Relaxed crystal structures

TiNbPSe (R3m), no spin, relaxed in r2SCAN:
{"group": "R3m", "cell": {"a": 3.614, "c": 18.42}, "sites": [["P", "3a", 0, 0, 0], ["Se", "3a", 0, 0, 0.5053], ["Ti", "3a", 0, 0, 0.2687], ["Nb", "3a", 0, 0, 0.7337]]}

NbP (Fm-3m), no spin, relaxed in r2SCAN:
{"group": "Fm-3m", "cell": {"a": 5.066}, "sites": [["Nb", "4a", 0, 0, 0], ["P", "4b", 0.5, 0.5, 0.5]]}

NbSe (Fm-3m), no spin, relaxed in r2SCAN:
{"group": "Fm-3m", "cell": {"a": 5.306}, "sites": [["Nb", "4a", 0, 0, 0], ["Se", "4b", 0.5, 0.5, 0.5]]}

NbS (Fm-3m), no spin, relaxed in r2SCAN:
{"group": "Fm-3m", "cell": {"a": 5.044}, "sites": [["Nb", "4a", 0, 0, 0], ["S", "4b", 0.5, 0.5, 0.5]]}

Nb2N (P-31m), no spin, relaxed in r2SCAN:
{"group": "P-31m", "cell": {"a": 5.303, "c": 4.977}, "sites": [["Nb", "6k", 0.3337, 0, 0.2482], ["N", "1a", 0, 0, 0], ["N", "2d", "1/3", "2/3", 0.5]]}

TiNb2C2 (C2/c), relaxed in PBEsol:
{"group": "C2/c", "cell": {"a": 5.335, "b": 9.351, "c": 5.338, "beta": 108.95}, "sites": [["Ti", "4e", 0, 0.0688, 0.25], ["Nb", "4e", 0, 0.4301, 0.25], ["Nb", "4e", 0, 0.7514, 0.25], ["C", "8f", 0.2455, 0.0829, 0.0016]]}
